Relaxed structures from a DFT study of C at the coincidence interface of Ir(111) with β-Si3N4(0001)

They can include metastable forms and reference structures, such as a clean host or a free molecule. Learned potentials proposed many of the starting structures, and made any amorphous part.

A slab (CIr125N96Si72), relaxed in r2SCAN with the first 67 atoms held:
294
Lattice="13.5935 0 0 -6.7967 11.7723 0 0 0 34.08" pbc="T T F"
N 4.512 0.007 15.265
N 11.263 1.143 15.309
N 2.021 1.412 15.267
N 6.974 1.462 15.267
Si 5.238 1.579 15.294
N 4.63 4.959 15.343
N 0.153 5.286 15.309
N 8.916 5.365 15.309
N -2.256 8.92 15.267
N 1.944 9.202 15.343
N 6.962 9.406 15.343
Si -1.286 10.365 15.294
Si -4.009 11.622 15.294
Si -1.24 2.526 15.41
Si 9.57 3.73 15.41
Si -1.59 5.539 15.41
Si 5.612 6.444 15.424
Si 2.74 7.608 15.424
Si 5.184 9.514 15.424
N 11.308 3.931 15.517
N 4.512 7.856 15.495
Si 10.638 0.276 16.682
Si 7.883 1.437 16.733
Si 1.588 2.211 16.733
N 4.718 2.366 16.71
N 2.419 3.825 16.675
Si 4.221 4.007 16.731
Si 1.216 5.178 16.682
Si 8.479 6.34 16.682
N 6.784 6.451 16.665
N 2.16 6.59 16.665
N -4.545 8.058 16.675
Si -2.731 8.146 16.733
Si 7.99 9.528 16.731
Si 1.325 10.032 16.731
N -0.345 10.422 16.71
N 4.593 10.525 16.665
N -4.431 10.778 16.71
N 2.068 11.683 16.675
N -0.155 2.509 16.801
N 9.012 2.798 16.801
N -2.118 6.487 16.801
Ir 4.514 1.592 18.641
Ir 10.074 1.666 18.585
Ir 0.295 3.995 18.585
Ir 9.963 6.134 18.585
Ir -3.658 10.989 18.641
Ir -0.913 10.986 18.641
Ir -0.835 1.588 18.661
Ir 8.554 3.848 18.661
Ir 7.115 6.255 18.73
Ir -0.98 6.359 18.661
Ir 1.825 6.401 18.73
Ir 4.596 10.91 18.73
Ir 11.308 3.931 18.84
Ir 3.032 3.961 18.783
Ir 5.827 3.951 18.783
Ir 8.624 8.521 18.783
Ir 0.473 8.669 18.783
Ir 7.236 10.947 18.783
Ir 1.879 11.084 18.783
Ir 1.815 1.53 18.889
Ir 7.179 1.582 18.889
Ir 4.49 6.31 18.857
Ir 3.184 8.647 18.857
Ir 5.862 8.61 18.857
Ir -2.255 8.682 18.889
C 8.906 4.283 6.288
Si -0.905 2.334 6.494
N -2.067 3.888 6.494
N 4.495 7.876 6.516
N -2.251 11.751 6.494
N 6.986 1.418 6.739
N 4.525 5.013 6.728
N 8.538 5.313 6.71
N 0.254 5.468 6.72
N -2.3 8.907 6.697
N 6.971 9.248 6.709
N 2.044 9.291 6.708
N 2.192 1.479 6.751
Si 2.851 0.038 6.941
N 11.076 1.435 6.854
Si -1.329 5.33 6.949
Si 5.385 9.327 6.94
Si -1.46 10.253 6.93
Si 5.396 1.445 6.958
Si 10.218 2.908 6.956
Si 5.294 6.392 6.972
Si 2.791 7.897 6.959
N 9.042 7.847 8.033
Si -2.765 8.007 8.04
Si 8 9.306 8.042
Si 10.73 0.253 8.104
Si 7.948 1.39 8.118
Si 1.578 2.317 8.087
N -0.177 2.416 8.148
N 2.273 3.946 8.1
Si 4.015 4.123 8.071
Si 1.229 5.372 8.067
N -2.124 6.336 8.12
Si 1.518 10.138 8.063
N -0.258 10.354 8.139
N 4.723 10.392 8.109
N -4.508 10.714 8.133
N 2.211 11.753 8.089
N 4.726 2.47 8.156
Si 8.253 6.328 8.177
N 6.516 6.492 8.178
N 2.322 6.803 8.176
N 9.101 2.756 8.254
Si -1.205 2.444 9.549
N 11.32 3.906 9.524
N 8.759 5.356 9.545
N 4.519 7.893 9.547
N -2.283 11.763 9.521
N 11.33 1.012 9.583
N 2.03 1.446 9.597
N 6.999 1.462 9.608
Si 5.24 1.629 9.623
Si 9.546 3.74 9.612
N 4.541 4.955 9.591
N 0.228 5.412 9.575
Si -1.543 5.536 9.605
Si 2.734 7.699 9.635
N -2.261 8.838 9.555
N 1.98 9.294 9.581
N 7.03 9.344 9.56
Si 5.268 9.525 9.607
Si -1.249 10.299 9.602
Si -4.064 11.61 9.608
Si 5.524 6.415 9.654
N 9.046 0.011 11.023
Si 10.81 0.196 11.024
Si 8.007 1.448 11.026
Si 1.522 2.313 11.012
N -0.25 2.476 11.026
N 4.743 2.503 11.03
N 2.245 3.936 11.027
Si 4.004 4.122 11.027
Si 1.205 5.369 11.015
Si 8.313 6.231 11.025
N -2.065 6.395 11.03
N 6.547 6.415 11.05
N 2.25 6.816 11.045
N 9.035 7.844 10.994
Si -2.788 8.019 10.998
Si 8 9.291 11.013
Si 1.527 10.162 11.021
N -0.246 10.317 11.015
N 4.753 10.351 11.036
N -4.558 10.73 11.019
N 9.033 2.907 11.053
N 4.512 0.005 12.421
N 1.999 1.441 12.45
N -2.274 8.877 12.433
N 11.323 1.047 12.458
N 7.01 1.466 12.455
Si 5.237 1.629 12.46
Si -1.239 2.492 12.476
Si 9.548 3.749 12.498
N 11.311 3.93 12.494
N 4.53 4.976 12.469
N 0.207 5.394 12.455
N 8.801 5.361 12.453
Si -1.559 5.546 12.489
Si 5.555 6.423 12.507
Si 2.748 7.667 12.499
N 4.513 7.856 12.49
N 2.011 9.284 12.463
N 7 9.309 12.456
Si 5.231 9.478 12.491
Si -1.245 10.335 12.45
Si -4.054 11.598 12.454
N 9.05 -0.001 13.931
Si 10.817 0.197 13.898
Si 8.013 1.446 13.888
Si 1.513 2.317 13.883
N -0.257 2.486 13.926
N 4.741 2.5 13.879
N 9.042 2.898 13.934
N 2.249 3.941 13.931
Si 4.028 4.121 13.913
Si 1.196 5.372 13.897
Si 8.322 6.229 13.9
N -2.048 6.41 13.927
N 6.562 6.426 13.92
N 2.249 6.798 13.919
N 9.033 7.856 13.922
Si -2.787 8.029 13.88
Si 7.986 9.307 13.907
Si 1.519 10.14 13.91
N -0.244 10.33 13.873
N 4.729 10.344 13.914
N -4.558 10.732 13.875
Ir 11.318 0.818 20.842
Ir 0.404 5.486 20.843
Ir 8.614 5.474 20.843
Ir 0.424 0.785 20.996
Ir 3.2 0.763 20.95
Ir 5.83 0.76 20.952
Ir 8.604 0.816 21.022
Ir -0.929 3.136 21.004
Ir 1.764 3.136 21.02
Ir 4.487 3.135 20.956
Ir 9.95 3.145 21.005
Ir 7.239 3.153 20.995
Ir -2.277 5.494 21.005
Ir 3.115 5.491 20.972
Ir 5.868 5.466 20.985
Ir -3.622 7.822 21.019
Ir -0.917 7.837 20.997
Ir 4.514 7.849 21.019
Ir 7.253 7.817 20.971
Ir 1.774 7.869 20.983
Ir -4.983 10.183 20.954
Ir 0.445 10.23 20.955
Ir 3.172 10.241 20.973
Ir 5.9 10.215 20.986
Ir -2.284 10.255 20.953
Ir 4.515 0 23.217
Ir 7.233 0.006 23.179
Ir 0.425 2.348 23.203
Ir 11.306 2.349 23.188
Ir 3.152 2.35 23.18
Ir 5.872 2.36 23.197
Ir 8.594 2.369 23.204
Ir -0.915 4.707 23.185
Ir 1.796 4.719 23.189
Ir 4.502 4.704 23.187
Ir 7.224 4.721 23.196
Ir 9.951 4.717 23.186
Ir -2.27 7.056 23.204
Ir 0.452 7.066 23.196
Ir 3.145 7.072 23.193
Ir 5.872 7.051 23.193
Ir 8.585 7.059 23.19
Ir -3.635 9.415 23.178
Ir -0.917 9.417 23.196
Ir 1.798 9.433 23.186
Ir 4.529 9.423 23.194
Ir 7.246 9.411 23.186
Ir -5.003 11.769 23.196
Ir 3.162 11.769 23.189
Ir 5.87 11.759 23.196
Ir 1.795 1.566 25.413
Ir 4.51 1.568 25.391
Ir 7.231 1.574 25.413
Ir 9.956 1.577 25.393
Ir 12.669 1.568 25.403
Ir 0.431 3.925 25.392
Ir 3.147 3.923 25.395
Ir 5.875 3.927 25.401
Ir 8.593 3.929 25.403
Ir 11.313 3.924 25.404
Ir -0.917 6.277 25.403
Ir 1.792 6.278 25.405
Ir 4.514 6.279 25.403
Ir 7.239 6.275 25.404
Ir 9.957 6.274 25.394
Ir -2.276 8.634 25.413
Ir 0.439 8.633 25.401
Ir 3.158 8.635 25.401
Ir 5.878 8.632 25.402
Ir 8.601 8.625 25.395
Ir -3.635 10.984 25.391
Ir -0.92 10.995 25.39
Ir 1.801 10.998 25.396
Ir 4.517 10.994 25.404
Ir 7.233 10.987 25.4
Ir 0.44 0.781 27.582
Ir 3.16 0.782 27.575
Ir 5.874 0.782 27.577
Ir 8.594 0.791 27.575
Ir 11.309 0.783 27.575
Ir -0.925 3.142 27.576
Ir 1.791 3.135 27.573
Ir 4.517 3.141 27.56
Ir 7.232 3.139 27.579
Ir 9.957 3.142 27.577
Ir -2.28 5.487 27.577
Ir 0.443 5.491 27.576
Ir 3.153 5.494 27.57
Ir 5.875 5.49 27.576
Ir 8.595 5.497 27.576
Ir -3.634 7.845 27.573
Ir 1.794 7.848 27.576
Ir 4.517 7.848 27.576
Ir 7.236 7.844 27.569
Ir -0.922 7.851 27.579
Ir -5.002 10.202 27.561
Ir -2.28 10.205 27.578
Ir 0.441 10.201 27.56
Ir 3.159 10.204 27.569
Ir 5.88 10.206 27.575
